Relaxed surfaces of Mg15O14 (P4/mmm)

Miller indices refer to the conventional cell with roughly a = 4.2 Å, c = 17.1 Å. A slab's termination, or an adsorbate's site, needn't be the most stable one. Unless it was free, the lattice is the bulk crystal's, which may come from another functional.

A (001) slab (30 Mg and 28 O atoms), relaxed in r2SCAN with the first 32 atoms held:
58
Lattice="5.8925 0 0 0 5.8925 0 0 0 29.5641" pbc="T T F"
Mg 0 0 11.667
Mg 2.946 0 11.669
O 1.473 1.473 11.664
O 4.419 1.473 11.664
Mg 0 2.946 11.669
Mg 2.946 2.946 11.667
O 1.473 4.419 11.664
O 4.419 4.419 11.664
O 0 0 13.782
O 2.946 0 13.781
Mg 1.473 1.473 13.781
Mg 4.419 1.473 13.781
O 0 2.946 13.781
O 2.946 2.946 13.782
Mg 1.473 4.419 13.781
Mg 4.419 4.419 13.781
Mg 0 0 15.895
Mg 2.946 0 15.895
O 1.473 1.473 15.895
O 4.419 1.473 15.895
Mg 0 2.946 15.895
Mg 2.946 2.946 15.895
O 1.473 4.419 15.895
O 4.419 4.419 15.895
O 0 0 18.008
O 2.946 0 18.01
Mg 1.473 1.473 18.01
Mg 4.419 1.473 18.01
O 0 2.946 18.01
O 2.946 2.946 18.008
Mg 1.473 4.419 18.01
Mg 4.419 4.419 18.01
Mg 0 0 7.196
Mg 2.946 0 7.207
O 0 0 9.499
O 2.946 0 9.496
Mg 1.472 1.508 9.553
Mg 4.42 1.508 9.553
O 0 2.946 9.58
O 2.946 2.946 9.578
Mg 1.472 4.384 9.553
Mg 4.42 4.384 9.553
Mg 0 0 20.127
Mg 2.946 0 20.127
O 1.473 1.473 20.121
O 4.419 1.473 20.121
Mg 0 2.946 20.127
Mg 2.946 2.946 20.127
O 1.473 4.419 20.121
O 4.419 4.419 20.121
Mg 1.473 1.473 22.217
Mg 4.419 1.473 22.217
Mg 1.473 4.419 22.217
Mg 4.419 4.419 22.217
O 0 0 22.259
O 2.946 0 22.259
O 0 2.946 22.259
O 2.946 2.946 22.26

A (201) slab (75 Mg and 70 O atoms), relaxed in r2SCAN with the first 54 atoms held:
145
Lattice="4.1666 0 0 0 35.1885 0 0 0 24.6633" pbc="T T F"
O 0 3.461 10.483
Mg 2.083 3.465 10.483
Mg 0 21.043 10.481
O 2.083 21.055 10.483
O 2.083 5.482 10.724
Mg 0 5.576 10.735
Mg 2.083 23.17 10.735
O 0 23.317 10.753
Mg 0 25.528 11.016
Mg 0 10.291 11.297
O 2.083 10.385 11.309
O 0 27.739 11.28
Mg 2.083 27.886 11.297
O 0 12.406 11.55
Mg 2.083 12.402 11.549
O 2.083 30.001 11.55
Mg 0 30.013 11.551
Mg 0 14.508 11.8
O 2.083 14.511 11.801
O 0 32.1 11.8
Mg 2.083 32.102 11.8
O 0 16.607 12.051
Mg 2.083 16.607 12.051
Mg 0 34.202 12.051
O 2.083 34.202 12.051
O 0 1.115 12.301
Mg 2.083 1.113 12.301
Mg 0 18.707 12.301
O 2.083 18.704 12.301
Mg 0 3.202 12.55
O 2.083 3.214 12.552
O 0 20.809 12.552
Mg 2.083 20.813 12.552
Mg 2.083 5.329 12.804
O 0 5.476 12.821
O 2.083 22.83 12.793
Mg 0 22.924 12.804
Mg 0 7.687 13.085
O 0 9.898 13.348
Mg 2.083 10.045 13.366
Mg 0 27.639 13.366
O 2.083 27.733 13.377
Mg 0 12.172 13.62
O 2.083 12.16 13.618
O 0 29.754 13.618
Mg 2.083 29.75 13.618
O 0 14.259 13.869
Mg 2.083 14.261 13.869
Mg 0 31.855 13.869
O 2.083 31.858 13.869
Mg 0 16.361 14.119
O 2.083 16.361 14.119
O 0 33.955 14.119
Mg 2.083 33.955 14.119
Mg 0 11.026 7.212
O 2.083 11.004 7.16
Mg 0 30.847 7.343
O 2.083 30.79 7.281
O 0 13.03 7.404
Mg 2.083 13.006 7.429
O 2.083 15.072 7.622
O 0 32.793 7.636
Mg 0 15.06 7.667
Mg 2.083 32.768 7.662
O 0 17.131 7.869
Mg 2.083 17.118 7.909
Mg 0 34.8 7.92
O 2.083 34.803 7.877
O 0 1.66 8.125
O 2.083 19.195 8.116
Mg 2.083 1.651 8.161
Mg 0 19.177 8.164
Mg 0 3.7 8.413
O 2.083 3.713 8.357
Mg 0 7.847 8.434
O 0 21.24 8.396
Mg 2.083 21.238 8.417
O 2.083 23.259 8.639
Mg 2.083 5.726 8.727
O 0 5.827 8.68
Mg 0 23.227 8.657
O 0 10.523 9.205
Mg 2.083 10.576 9.199
Mg 0 28.189 9.298
O 2.083 28.194 9.277
Mg 2.083 30.23 9.296
O 0 30.255 9.351
Mg 0 12.705 9.493
O 2.083 12.712 9.495
O 0 14.792 9.74
Mg 2.083 14.783 9.727
Mg 0 32.408 9.725
O 2.083 32.397 9.727
Mg 0 16.864 9.977
O 2.083 16.871 9.98
O 0 34.492 9.99
Mg 2.083 34.489 9.98
Mg 0 1.383 10.229
O 2.083 1.382 10.236
Mg 2.083 18.948 10.23
O 0 18.955 10.233
Mg 0 0.859 14.374
O 2.083 0.863 14.371
O 0 18.427 14.366
Mg 2.083 18.436 14.374
O 0 2.978 14.604
Mg 2.083 2.97 14.615
Mg 0 20.51 14.609
O 2.083 20.509 14.61
O 2.083 5.098 14.882
Mg 0 5.166 14.88
O 0 22.713 14.906
Mg 2.083 22.652 14.908
O 0 7.493 15.359
Mg 2.083 7.649 15.387
O 2.083 9.742 15.426
Mg 0 9.781 15.411
O 0 27.387 15.423
Mg 2.083 27.495 15.38
Mg 0 25.328 15.509
O 0 11.854 15.696
Mg 2.083 11.898 15.677
Mg 0 29.543 15.688
O 2.083 29.526 15.743
Mg 0 14 15.934
Mg 2.083 31.619 15.939
O 2.083 13.97 15.978
O 0 31.611 15.977
O 0 16.061 16.229
Mg 2.083 16.082 16.188
Mg 0 33.702 16.187
O 2.083 33.7 16.231
Mg 2.083 0.596 16.434
Mg 0 18.148 16.436
O 0 0.601 16.472
O 2.083 18.135 16.481
Mg 0 2.675 16.657
O 2.083 2.673 16.713
O 0 20.183 16.697
Mg 2.083 20.207 16.673
Mg 2.083 4.695 16.912
O 0 4.757 16.931
Mg 0 22.185 16.897
O 2.083 22.211 16.947
Mg 0 6.736 17.376

A (100) slab (45 Mg and 42 O atoms), relaxed in r2SCAN with the first 29 atoms held:
87
Lattice="4.1666 0 0 0 17.4705 0 0 0 24.7366" pbc="T T F"
O 0 0 11.327
Mg 2.083 0 11.327
Mg 0 2.115 11.327
O 2.083 2.111 11.327
O 0 4.231 11.327
Mg 2.083 4.235 11.327
O 2.083 6.266 11.327
Mg 0 6.361 11.327
Mg 0 11.109 11.327
O 2.083 11.204 11.327
O 0 13.24 11.327
Mg 2.083 13.236 11.327
Mg 0 15.356 11.327
O 2.083 15.359 11.327
Mg 0 0 13.41
O 2.083 0 13.41
O 0 2.116 13.41
Mg 2.083 2.115 13.41
Mg 0 4.219 13.41
O 2.083 4.231 13.41
Mg 2.083 6.361 13.41
O 0 6.509 13.41
Mg 0 8.735 13.41
O 0 10.962 13.41
Mg 2.083 11.109 13.41
O 2.083 13.24 13.41
Mg 0 13.252 13.41
O 0 15.354 13.41
Mg 2.083 15.356 13.41
O 0 0 7.111
O 2.083 2.074 7.113
O 2.083 6.164 7.14
O 2.083 11.306 7.14
O 2.083 15.396 7.113
Mg 2.083 0 7.151
Mg 0 2.072 7.158
O 0 4.132 7.154
Mg 2.083 4.145 7.171
Mg 0 6.147 7.174
Mg 0 11.324 7.174
O 0 13.338 7.154
Mg 2.083 13.325 7.171
Mg 0 15.398 7.158
Mg 0 0 9.237
O 2.083 0 9.239
O 0 2.091 9.246
Mg 2.083 2.092 9.239
Mg 2.083 6.345 9.221
O 0 6.481 9.222
O 0 10.989 9.222
Mg 2.083 11.126 9.221
O 0 15.38 9.246
Mg 2.083 15.378 9.239
Mg 0 4.172 9.253
O 2.083 4.195 9.252
Mg 0 13.298 9.253
O 2.083 13.275 9.252
Mg 0 8.735 9.356
O 0 0 15.515
Mg 2.083 0 15.522
Mg 0 2.112 15.519
O 2.083 2.112 15.514
O 0 4.221 15.497
Mg 2.083 4.224 15.503
Mg 0 6.335 15.482
O 2.083 6.262 15.454
Mg 0 11.136 15.482
O 2.083 11.208 15.454
O 0 13.249 15.497
Mg 2.083 13.247 15.503
Mg 0 15.358 15.519
O 2.083 15.359 15.514
Mg 2.083 6.39 17.471
O 0 6.509 17.524
O 0 10.961 17.524
Mg 2.083 11.081 17.471
Mg 0 0 17.602
O 2.083 0 17.644
O 0 2.129 17.638
Mg 2.083 2.125 17.6
Mg 0 4.247 17.582
O 2.083 4.264 17.632
Mg 0 13.223 17.582
O 2.083 13.206 17.632
O 0 15.342 17.638
Mg 2.083 15.346 17.6
Mg 0 8.735 17.859

A (101) slab (45 Mg and 42 O atoms), relaxed in r2SCAN with the first 33 atoms held:
87
Lattice="4.1666 0 0 0 17.9605 0 0 0 27.4381" pbc="T T F"
Mg 0 2.17 11.641
O 2.083 2.182 11.644
O 0 11.428 11.707
Mg 2.083 11.425 11.706
Mg 2.083 4.254 12.138
O 0 4.398 12.172
Mg 0 13.487 12.198
O 2.083 13.49 12.199
Mg 0 6.564 12.689
O 0 15.544 12.689
Mg 2.083 15.544 12.689
O 0 8.729 13.205
Mg 2.083 8.873 13.239
Mg 0 17.601 13.179
O 2.083 17.598 13.179
O 0 1.699 13.67
Mg 2.083 1.703 13.671
O 2.083 10.945 13.734
Mg 0 10.957 13.736
O 2.083 3.679 14.142
Mg 0 3.771 14.164
O 0 13.002 14.224
Mg 2.083 13.004 14.225
Mg 0 15.061 14.715
O 2.083 15.061 14.715
O 0 17.119 15.206
Mg 2.083 17.117 15.206
Mg 0 8.39 15.266
O 2.083 8.482 15.288
Mg 0 1.204 15.694
O 2.083 1.216 15.697
O 0 10.462 15.76
Mg 2.083 10.458 15.759
Mg 0 10.547 7.212
O 2.083 10.531 7.199
O 0 12.503 7.671
Mg 2.083 12.509 7.677
O 2.083 14.517 8.108
Mg 0 14.532 8.154
O 0 16.538 8.592
Mg 2.083 16.55 8.635
Mg 0 7.612 8.787
Mg 0 0.61 9.123
O 2.083 0.597 9.08
O 0 9.717 9.131
Mg 2.083 9.951 9.179
O 0 2.6 9.592
Mg 2.083 2.627 9.615
Mg 0 12.017 9.705
O 2.083 11.962 9.696
Mg 0 4.61 10.055
O 2.083 4.556 10.103
O 0 14.003 10.179
Mg 2.083 14.027 10.177
O 2.083 16.037 10.659
Mg 0 16.06 10.663
Mg 2.083 0.139 11.149
O 0 0.115 11.154
Mg 0 9.397 11.231
O 2.083 9.458 11.199
Mg 2.083 3.317 16.228
O 0 3.419 16.273
Mg 0 12.505 16.266
O 2.083 12.499 16.252
O 0 14.539 16.739
Mg 2.083 14.546 16.749
Mg 0 5.779 16.98
Mg 2.083 7.976 17.236
Mg 0 16.583 17.234
O 2.083 16.574 17.222
O 0 7.853 17.254
O 0 0.647 17.694
Mg 2.083 0.655 17.703
Mg 0 9.981 17.788
O 2.083 9.954 17.842
O 2.083 2.659 18.224
Mg 0 2.666 18.265
O 0 11.992 18.32
Mg 2.083 12.009 18.287
Mg 0 14.043 18.772
O 2.083 14.022 18.809
O 0 16.046 19.289
Mg 2.083 16.062 19.252
Mg 0 0.113 19.737
O 2.083 0.079 19.767
Mg 2.083 2.061 20.144
O 0 2.095 20.228

A (201) slab (75 Mg and 70 O atoms), relaxed in r2SCAN with the first 58 atoms held:
145
Lattice="4.1666 0 0 0 35.1885 0 0 0 24.3997" pbc="T T F"
O 0 17.101 10.263
Mg 2.083 17.101 10.263
Mg 0 34.695 10.263
O 2.083 34.695 10.263
O 0 1.608 10.514
Mg 2.083 1.606 10.513
Mg 0 19.201 10.513
O 2.083 19.197 10.513
Mg 0 3.696 10.763
O 2.083 3.708 10.764
O 0 21.302 10.764
Mg 2.083 21.306 10.764
Mg 2.083 5.823 11.016
O 0 5.97 11.034
O 2.083 23.323 11.005
Mg 0 23.417 11.016
Mg 0 8.18 11.297
O 0 10.391 11.561
Mg 2.083 10.538 11.578
Mg 0 28.132 11.578
O 2.083 28.226 11.59
Mg 0 12.665 11.832
O 2.083 12.653 11.831
O 0 30.247 11.831
Mg 2.083 30.243 11.83
O 0 14.753 12.081
Mg 2.083 14.754 12.081
Mg 0 32.349 12.081
O 2.083 32.352 12.082
Mg 0 16.854 12.332
O 2.083 16.854 12.332
O 0 34.448 12.332
Mg 2.083 34.448 12.332
Mg 0 1.36 12.582
O 2.083 1.357 12.582
O 0 18.955 12.582
Mg 2.083 18.954 12.582
O 0 3.461 12.833
Mg 2.083 3.465 12.833
Mg 0 21.043 12.831
O 2.083 21.055 12.833
O 2.083 5.482 13.074
Mg 0 5.576 13.085
Mg 2.083 23.17 13.085
O 0 23.317 13.102
Mg 0 25.528 13.366
Mg 0 10.291 13.647
O 0 27.739 13.63
Mg 2.083 27.886 13.647
O 2.083 10.385 13.658
O 0 12.406 13.899
Mg 2.083 12.402 13.899
Mg 0 30.013 13.901
O 2.083 30.001 13.899
Mg 0 14.508 14.15
O 0 32.1 14.15
Mg 2.083 32.102 14.15
O 2.083 14.511 14.15
Mg 0 9.722 6.084
O 0 11.194 7.426
O 2.083 28.831 7.439
Mg 2.083 11.254 7.513
Mg 0 28.857 7.485
Mg 0 13.282 7.694
O 2.083 13.273 7.66
Mg 2.083 30.835 7.714
O 0 30.854 7.693
O 0 15.319 7.903
Mg 2.083 15.323 7.939
Mg 0 32.895 7.949
O 2.083 32.899 7.905
Mg 0 17.386 8.193
O 2.083 17.384 8.151
O 0 34.961 8.155
Mg 2.083 34.955 8.194
Mg 0 1.829 8.446
O 2.083 1.84 8.403
O 0 19.461 8.407
Mg 2.083 19.456 8.445
O 2.083 21.544 8.641
O 0 3.89 8.678
Mg 2.083 3.894 8.696
Mg 0 21.53 8.697
Mg 0 5.889 8.918
O 2.083 5.907 8.932
Mg 0 25.773 8.931
Mg 2.083 23.584 9.008
O 0 23.693 8.969
Mg 0 10.881 9.493
O 2.083 10.925 9.508
O 0 28.297 9.474
Mg 2.083 28.386 9.476
O 0 12.954 9.772
Mg 2.083 12.967 9.771
Mg 0 30.543 9.775
O 2.083 30.532 9.775
Mg 0 15.039 10.008
O 2.083 15.033 10.013
O 0 32.62 10.021
Mg 2.083 32.618 10.009
O 0 16.584 14.402
Mg 2.083 16.585 14.411
Mg 0 34.191 14.403
O 2.083 34.186 14.403
O 0 1.081 14.644
O 2.083 18.658 14.647
Mg 2.083 1.086 14.652
Mg 0 18.661 14.658
Mg 0 3.164 14.886
O 2.083 3.17 14.889
O 0 20.736 14.875
Mg 2.083 20.734 14.891
Mg 2.083 5.319 15.186
O 0 5.401 15.189
Mg 0 22.805 15.211
O 2.083 22.789 15.157
Mg 0 7.941 15.743
O 0 10.016 15.694
Mg 2.083 10.124 15.656
Mg 0 27.829 15.726
O 2.083 27.798 15.747
Mg 0 12.177 15.967
O 2.083 12.161 16.021
O 0 29.818 15.986
Mg 2.083 29.818 15.967
Mg 2.083 14.246 16.223
Mg 0 31.881 16.217
O 0 14.238 16.259
O 2.083 31.863 16.266
Mg 0 16.318 16.477
O 2.083 16.311 16.518
O 0 33.929 16.513
Mg 2.083 33.94 16.471
Mg 0 0.812 16.713
Mg 2.083 18.381 16.723
O 2.083 0.803 16.759
O 0 18.376 16.76
Mg 2.083 2.87 16.948
O 0 2.849 16.971
Mg 0 20.438 16.97
O 2.083 20.412 17.002
Mg 2.083 22.424 17.141
Mg 0 4.848 17.177
O 2.083 4.873 17.225
O 0 22.47 17.221
